Relaxed structures from a DFT study of MoOCl4 adsorbed on Mo(110) precovered with 5.3 O per nm²

They can include metastable forms and reference structures, such as a clean host or a free molecule. Learned potentials proposed many of the starting structures, and made any amorphous part.

A slab (Cl4Mo65O7), relaxed in rev-vdW-DF2 with the first 32 atoms held:
76
Lattice="10.9074 0 0 -3.6358 10.2836 0 0 0 25" pbc="T T F"
Mo 0 0 6
Mo 2.727 0 6
Mo 5.454 0 6
Mo 8.181 0 6
Mo -0.909 2.571 6
Mo 1.818 2.571 6
Mo 4.545 2.571 6
Mo 7.272 2.571 6
Mo -1.818 5.142 6
Mo 0.909 5.142 6
Mo 3.636 5.142 6
Mo 6.363 5.142 6
Mo -2.727 7.713 6
Mo 0 7.713 6
Mo 2.727 7.713 6
Mo 5.454 7.713 6
Mo 0.909 1.285 8.226
Mo 3.636 1.285 8.226
Mo 6.363 1.285 8.226
Mo 9.089 1.285 8.226
Mo 0 3.856 8.226
Mo 2.727 3.856 8.226
Mo 5.454 3.856 8.226
Mo 8.181 3.856 8.226
Mo -0.909 6.427 8.226
Mo 1.818 6.427 8.226
Mo 4.545 6.427 8.226
Mo 7.272 6.427 8.226
Mo -1.818 8.998 8.226
Mo 0.909 8.998 8.226
Mo 3.636 8.998 8.226
Mo 6.363 8.998 8.226
Mo -0.908 2.567 10.428
Mo 6.348 5.125 10.442
Mo 3.609 5.181 10.446
Mo -0.02 7.723 10.441
Mo 2.728 7.711 10.437
Mo 5.463 7.72 10.438
Mo 1.852 10.25 10.442
Mo 0.007 0.001 10.5
Mo 2.74 0.008 10.467
Mo 8.168 0.003 10.482
Mo 1.823 2.58 10.468
Mo 4.548 2.568 10.47
Mo 7.282 2.561 10.478
Mo 0.923 5.146 10.482
Mo 9.086 5.133 10.485
Mo -2.718 7.722 10.487
Mo 3.684 1.286 12.531
Mo 5.434 3.839 12.518
Mo 9.142 1.289 12.621
Mo -0.024 3.821 12.617
Mo 7.144 6.336 12.588
Mo 0.862 1.37 12.704
Mo 8.269 3.804 12.74
Mo 1.746 6.423 12.659
Mo 4.504 6.492 12.701
Mo 0.965 8.937 12.685
Mo 3.703 8.976 12.658
Mo -1.699 9.086 12.691
Mo 6.283 1.317 12.82
Mo 2.85 3.842 12.807
Mo -1.042 6.457 12.754
Mo 6.537 8.948 12.766
O 2.413 2.207 13.837
O 6.731 2.959 13.845
O 0.358 5.413 13.795
O 5.087 9.961 13.777
O 3.118 5.486 13.871
O 2.342 9.944 13.863
O 8.453 5.509 13.998
Mo 8.218 7.532 14.607
Cl -3.014 10.045 14.786
Cl 5.846 6.656 14.885
Cl -0.3 8.438 14.867
Cl -2.557 7.233 16.931

A slab (Cl4Mo65O7), relaxed in rev-vdW-DF2 with the first 32 atoms held:
76
Lattice="10.9074 0 0 -3.6358 10.2836 0 0 0 25" pbc="T T F"
Mo 0 0 6
Mo 2.727 0 6
Mo 5.454 0 6
Mo 8.181 0 6
Mo -0.909 2.571 6
Mo 1.818 2.571 6
Mo 4.545 2.571 6
Mo 7.272 2.571 6
Mo -1.818 5.142 6
Mo 0.909 5.142 6
Mo 3.636 5.142 6
Mo 6.363 5.142 6
Mo -2.727 7.713 6
Mo 0 7.713 6
Mo 2.727 7.713 6
Mo 5.454 7.713 6
Mo 0.909 1.285 8.226
Mo 3.636 1.285 8.226
Mo 6.363 1.285 8.226
Mo 9.089 1.285 8.226
Mo 0 3.856 8.226
Mo 2.727 3.856 8.226
Mo 5.454 3.856 8.226
Mo 8.181 3.856 8.226
Mo -0.909 6.427 8.226
Mo 1.818 6.427 8.226
Mo 4.545 6.427 8.226
Mo 7.272 6.427 8.226
Mo -1.818 8.998 8.226
Mo 0.909 8.998 8.226
Mo 3.636 8.998 8.226
Mo 6.363 8.998 8.226
Mo 6.339 5.145 10.413
Mo 3.638 5.152 10.448
Mo -2.693 7.679 10.435
Mo 5.465 7.719 10.424
Mo -0.913 10.279 10.423
Mo 0.002 0.003 10.484
Mo 5.468 0.006 10.484
Mo 8.178 0 10.469
Mo -0.903 2.565 10.517
Mo 1.814 2.585 10.455
Mo 4.547 2.582 10.484
Mo 7.289 2.569 10.455
Mo 0.917 5.139 10.505
Mo 9.071 5.141 10.493
Mo -0.016 7.726 10.46
Mo 2.714 7.711 10.478
Mo 6.461 8.982 12.548
Mo 3.607 1.268 12.585
Mo 5.48 3.786 12.598
Mo 1.843 6.427 12.619
Mo 7.176 6.387 12.583
Mo 1.039 1.24 12.741
Mo 6.367 1.299 12.693
Mo -0.004 3.801 12.671
Mo 8.124 3.902 12.677
Mo 4.522 6.432 12.682
Mo -1.778 9.041 12.671
Mo 0.93 9.01 12.713
Mo 3.724 8.983 12.656
Mo 9.03 1.302 12.812
Mo 2.633 3.862 12.807
Mo -0.915 6.499 12.786
O 4.867 2.272 13.805
O 5.167 9.889 13.828
O 2.407 9.953 13.847
O 1.285 2.92 13.95
O 9.454 2.95 13.862
O 3.173 5.447 13.88
O 8.484 5.564 13.977
Cl 0.723 7.253 14.643
Mo -2.639 7.593 14.586
Cl 5.899 6.792 14.865
Cl -2.463 10.145 14.918
Cl -1.917 7.355 16.781

A slab (Cl4Mo65O7), relaxed in rev-vdW-DF2 with the first 32 atoms held:
76
Lattice="10.9074 0 0 -3.6358 10.2836 0 0 0 25" pbc="T T F"
Mo 0 0 6
Mo 2.727 0 6
Mo 5.454 0 6
Mo 8.181 0 6
Mo -0.909 2.571 6
Mo 1.818 2.571 6
Mo 4.545 2.571 6
Mo 7.272 2.571 6
Mo -1.818 5.142 6
Mo 0.909 5.142 6
Mo 3.636 5.142 6
Mo 6.363 5.142 6
Mo -2.727 7.713 6
Mo 0 7.713 6
Mo 2.727 7.713 6
Mo 5.454 7.713 6
Mo 0.909 1.285 8.226
Mo 3.636 1.285 8.226
Mo 6.363 1.285 8.226
Mo 9.089 1.285 8.226
Mo 0 3.856 8.226
Mo 2.727 3.856 8.226
Mo 5.454 3.856 8.226
Mo 8.181 3.856 8.226
Mo -0.909 6.427 8.226
Mo 1.818 6.427 8.226
Mo 4.545 6.427 8.226
Mo 7.272 6.427 8.226
Mo -1.818 8.998 8.226
Mo 0.909 8.998 8.226
Mo 3.636 8.998 8.226
Mo 6.363 8.998 8.226
Mo 8.203 0.023 10.436
Mo 6.329 5.128 10.447
Mo 3.579 5.176 10.438
Mo 2.716 7.74 10.408
Mo 1.862 10.265 10.406
Mo 2.755 0.006 10.465
Mo -0.906 2.58 10.463
Mo 1.813 2.583 10.479
Mo 4.558 2.567 10.465
Mo 7.288 2.562 10.475
Mo 0.913 5.144 10.468
Mo 9.072 5.129 10.469
Mo 0.021 7.723 10.478
Mo 5.44 7.723 10.505
Mo 8.174 7.716 10.541
Mo -3.627 10.28 10.508
Mo 3.752 1.189 12.552
Mo 5.37 3.931 12.561
Mo 7.158 6.346 12.62
Mo 4.409 6.493 12.613
Mo 1.111 8.911 12.632
Mo 3.7 9.255 12.603
Mo 0.96 1.216 12.736
Mo 9.185 1.283 12.693
Mo 6.329 1.378 12.658
Mo -0.05 3.77 12.687
Mo 2.755 3.763 12.674
Mo 1.695 6.181 12.73
Mo -1.059 6.381 12.701
Mo -1.656 9.032 12.689
Mo 8.195 3.849 12.756
Mo 6.603 8.953 12.976
O 2.792 7.651 13.622
O 2.497 2.104 13.812
O 6.622 2.969 13.836
O 9.535 2.855 13.942
O 1.371 4.622 13.92
O 5.11 9.995 13.869
O 8.456 5.545 14.055
Mo -2.629 7.555 14.618
Cl 5.802 7.1 14.735
Cl -0.16 7.932 14.743
Cl -2.873 10.073 14.908
Cl 8.336 7.268 16.954

A slab (Cl4Mo65O7), relaxed in rev-vdW-DF2 with the first 32 atoms held:
76
Lattice="10.9074 0 0 -3.6358 10.2836 0 0 0 25" pbc="T T F"
Mo 0 0 6
Mo 2.727 0 6
Mo 5.454 0 6
Mo 8.181 0 6
Mo -0.909 2.571 6
Mo 1.818 2.571 6
Mo 4.545 2.571 6
Mo 7.272 2.571 6
Mo -1.818 5.142 6
Mo 0.909 5.142 6
Mo 3.636 5.142 6
Mo 6.363 5.142 6
Mo -2.727 7.713 6
Mo 0 7.713 6
Mo 2.727 7.713 6
Mo 5.454 7.713 6
Mo 0.909 1.285 8.226
Mo 3.636 1.285 8.226
Mo 6.363 1.285 8.226
Mo 9.089 1.285 8.226
Mo 0 3.856 8.226
Mo 2.727 3.856 8.226
Mo 5.454 3.856 8.226
Mo 8.181 3.856 8.226
Mo -0.909 6.427 8.226
Mo 1.818 6.427 8.226
Mo 4.545 6.427 8.226
Mo 7.272 6.427 8.226
Mo -1.818 8.998 8.226
Mo 0.909 8.998 8.226
Mo 3.636 8.998 8.226
Mo 6.363 8.998 8.226
Mo -0.901 2.567 10.423
Mo 6.353 5.123 10.446
Mo 3.613 5.167 10.448
Mo 2.725 7.696 10.426
Mo 5.461 7.72 10.437
Mo 1.854 10.261 10.447
Mo 2.746 0.008 10.478
Mo 8.176 0.001 10.457
Mo 1.818 2.581 10.463
Mo 4.552 2.551 10.478
Mo 7.302 2.569 10.466
Mo -1.81 5.133 10.489
Mo 0.926 5.143 10.481
Mo -2.727 7.73 10.515
Mo 0.003 7.716 10.463
Mo -3.624 10.277 10.495
Mo 5.445 3.808 12.515
Mo 3.69 1.25 12.57
Mo 9.161 1.288 12.594
Mo -0.001 3.825 12.611
Mo 7.164 6.323 12.579
Mo 3.749 8.928 12.597
Mo 0.907 1.347 12.699
Mo 1.796 6.428 12.666
Mo 4.528 6.499 12.726
Mo 1.049 8.98 12.696
Mo -1.711 9.075 12.692
Mo 6.393 1.329 12.805
Mo 2.843 3.812 12.803
Mo 8.279 3.766 12.755
Mo -1.017 6.461 12.775
Mo 6.56 8.953 12.833
O 0.394 5.409 13.791
O 4.959 10.002 13.765
O 5.02 0.379 13.874
O 2.396 2.208 13.86
O 6.727 3.003 13.867
O 3.167 5.453 13.867
O 8.466 5.491 13.992
Mo 8.207 7.503 14.61
Cl -0.316 8.331 14.813
Cl -3.059 10.014 14.81
Cl 5.844 6.625 14.896
Cl 8.339 7.205 16.936

A slab (Cl4Mo65O7), relaxed in rev-vdW-DF2 with the first 32 atoms held:
76
Lattice="10.9074 0 0 -3.6358 10.2836 0 0 0 25" pbc="T T F"
Mo 0 0 6
Mo 2.727 0 6
Mo 5.454 0 6
Mo 8.181 0 6
Mo -0.909 2.571 6
Mo 1.818 2.571 6
Mo 4.545 2.571 6
Mo 7.272 2.571 6
Mo -1.818 5.142 6
Mo 0.909 5.142 6
Mo 3.636 5.142 6
Mo 6.363 5.142 6
Mo -2.727 7.713 6
Mo 0 7.713 6
Mo 2.727 7.713 6
Mo 5.454 7.713 6
Mo 0.909 1.285 8.226
Mo 3.636 1.285 8.226
Mo 6.363 1.285 8.226
Mo 9.089 1.285 8.226
Mo 0 3.856 8.226
Mo 2.727 3.856 8.226
Mo 5.454 3.856 8.226
Mo 8.181 3.856 8.226
Mo -0.909 6.427 8.226
Mo 1.818 6.427 8.226
Mo 4.545 6.427 8.226
Mo 7.272 6.427 8.226
Mo -1.818 8.998 8.226
Mo 0.909 8.998 8.226
Mo 3.636 8.998 8.226
Mo 6.363 8.998 8.226
Mo 7.307 2.535 10.432
Mo 1.79 2.584 10.445
Mo 2.745 7.701 10.422
Mo 5.432 7.718 10.43
Mo 8.189 0.022 10.483
Mo 10.882 0.019 10.485
Mo -0.911 2.601 10.468
Mo 4.571 2.561 10.455
Mo -1.798 5.128 10.488
Mo 3.639 5.127 10.482
Mo 6.37 5.139 10.471
Mo 0.91 5.162 10.481
Mo -2.719 7.704 10.463
Mo 0.008 7.7 10.476
Mo -0.881 10.263 10.495
Mo 1.841 10.256 10.468
Mo 0.936 1.32 12.562
Mo 5.513 3.774 12.567
Mo 1.821 6.431 12.609
Mo 7.223 6.511 12.587
Mo 3.665 8.873 12.637
Mo 6.387 1.216 12.732
Mo 3.585 1.297 12.659
Mo 2.8 3.807 12.662
Mo 8.103 3.917 12.652
Mo 1.019 8.913 12.722
Mo 6.414 9.013 12.669
Mo -1.831 9.052 12.688
Mo 9.106 1.37 12.807
Mo 0.089 3.841 12.763
Mo 4.626 6.375 12.751
Mo -0.905 6.477 12.766
O 4.898 0.328 13.831
O 2.187 0.405 13.845
O 4.18 4.652 13.845
O 8.492 5.551 13.829
O -0.297 2.247 13.903
O 0.579 5.47 13.869
O -0.495 8.123 13.885
Cl 7.738 2.19 14.813
Mo 4.3 10.02 14.761
Cl 3.889 7.493 14.867
Cl 6.579 9.375 15.118
Cl 2.783 10.073 16.504

A slab (Cl4Mo65O7), relaxed in rev-vdW-DF2 with the first 32 atoms held:
76
Lattice="10.9074 0 0 -3.6358 10.2836 0 0 0 25" pbc="T T F"
Mo 0 0 6
Mo 2.727 0 6
Mo 5.454 0 6
Mo 8.181 0 6
Mo -0.909 2.571 6
Mo 1.818 2.571 6
Mo 4.545 2.571 6
Mo 7.272 2.571 6
Mo -1.818 5.142 6
Mo 0.909 5.142 6
Mo 3.636 5.142 6
Mo 6.363 5.142 6
Mo -2.727 7.713 6
Mo 0 7.713 6
Mo 2.727 7.713 6
Mo 5.454 7.713 6
Mo 0.909 1.285 8.226
Mo 3.636 1.285 8.226
Mo 6.363 1.285 8.226
Mo 9.089 1.285 8.226
Mo 0 3.856 8.226
Mo 2.727 3.856 8.226
Mo 5.454 3.856 8.226
Mo 8.181 3.856 8.226
Mo -0.909 6.427 8.226
Mo 1.818 6.427 8.226
Mo 4.545 6.427 8.226
Mo 7.272 6.427 8.226
Mo -1.818 8.998 8.226
Mo 0.909 8.998 8.226
Mo 3.636 8.998 8.226
Mo 6.363 8.998 8.226
Mo 8.174 0.013 10.444
Mo 1.834 2.538 10.429
Mo 3.615 5.171 10.437
Mo 0.019 7.681 10.429
Mo 5.463 7.729 10.431
Mo 4.552 2.557 10.498
Mo 7.277 2.561 10.454
Mo 9.993 2.567 10.484
Mo -1.805 5.128 10.502
Mo 0.925 5.119 10.453
Mo 6.372 5.132 10.459
Mo -2.706 7.696 10.484
Mo 2.753 7.727 10.473
Mo -0.872 10.245 10.467
Mo -3.633 10.281 10.496
Mo 1.829 10.269 10.49
Mo 1.024 1.2 12.64
Mo 5.402 3.888 12.577
Mo 4.61 6.448 12.621
Mo 3.63 1.307 12.717
Mo 6.478 1.284 12.72
Mo 9.118 1.302 12.674
Mo 0.077 3.706 12.651
Mo 2.726 3.791 12.653
Mo -0.818 6.37 12.724
Mo 1.838 6.422 12.662
Mo 7.259 6.466 12.709
Mo -1.681 8.819 12.656
Mo 0.861 9.016 12.699
Mo 3.742 8.998 12.68
Mo 6.348 9.064 12.686
Mo 8.127 3.883 12.751
O 5.042 0.26 13.845
O 10.534 0.384 13.831
O 7.753 8.15 13.838
O 9.523 2.896 13.857
O 6.666 2.95 13.865
O 8.619 5.537 13.867
O 3.236 7.397 13.963
Mo 3.276 5.38 14.631
Cl 0.576 5.428 14.7
Cl 3.246 2.754 14.902
Cl 5.67 5.875 14.91
Cl 2.967 5.64 16.941

A slab (Mo64O6), relaxed in rev-vdW-DF2 with the first 32 atoms held:
70
Lattice="10.9074 0 0 -3.6358 10.2836 0 0 0 25" pbc="T T F"
Mo 0 0 6
Mo 2.727 0 6
Mo 5.454 0 6
Mo 8.181 0 6
Mo -0.909 2.571 6
Mo 1.818 2.571 6
Mo 4.545 2.571 6
Mo 7.272 2.571 6
Mo -1.818 5.142 6
Mo 0.909 5.142 6
Mo 3.636 5.142 6
Mo 6.363 5.142 6
Mo -2.727 7.713 6
Mo 0 7.713 6
Mo 2.727 7.713 6
Mo 5.454 7.713 6
Mo 0.909 1.285 8.226
Mo 3.636 1.285 8.226
Mo 6.363 1.285 8.226
Mo 9.089 1.285 8.226
Mo 0 3.856 8.226
Mo 2.727 3.856 8.226
Mo 5.454 3.856 8.226
Mo 8.181 3.856 8.226
Mo -0.909 6.427 8.226
Mo 1.818 6.427 8.226
Mo 4.545 6.427 8.226
Mo 7.272 6.427 8.226
Mo -1.818 8.998 8.226
Mo 0.909 8.998 8.226
Mo 3.636 8.998 8.226
Mo 6.363 8.998 8.226
Mo 1.838 2.57 10.438
Mo 3.638 5.144 10.446
Mo 0.029 7.688 10.431
Mo 5.454 7.699 10.434
Mo -0.905 2.571 10.487
Mo 4.574 2.555 10.483
Mo 7.285 2.559 10.467
Mo -1.806 5.133 10.492
Mo 0.924 5.134 10.459
Mo 6.372 5.129 10.454
Mo -2.721 7.702 10.49
Mo 2.72 7.709 10.475
Mo -0.88 10.264 10.477
Mo 1.837 10.262 10.467
Mo 4.54 10.278 10.46
Mo 7.272 10.278 10.494
Mo 3.609 1.304 12.614
Mo 2.734 3.812 12.604
Mo 5.4 3.923 12.613
Mo 1.826 6.398 12.612
Mo 4.576 6.426 12.582
Mo -1.673 8.828 12.643
Mo 3.748 8.985 12.574
Mo 1.016 1.2 12.668
Mo 6.455 1.301 12.723
Mo 9.12 1.315 12.681
Mo 0.094 3.712 12.656
Mo -0.797 6.328 12.664
Mo 7.24 6.489 12.699
Mo 0.939 8.971 12.702
Mo 6.343 9.063 12.712
Mo 8.129 3.891 12.754
O 4.955 0.316 13.815
O 8.658 5.566 13.841
O 7.764 8.127 13.831
O 10.524 0.382 13.857
O 9.56 2.946 13.857
O 6.636 2.982 13.878
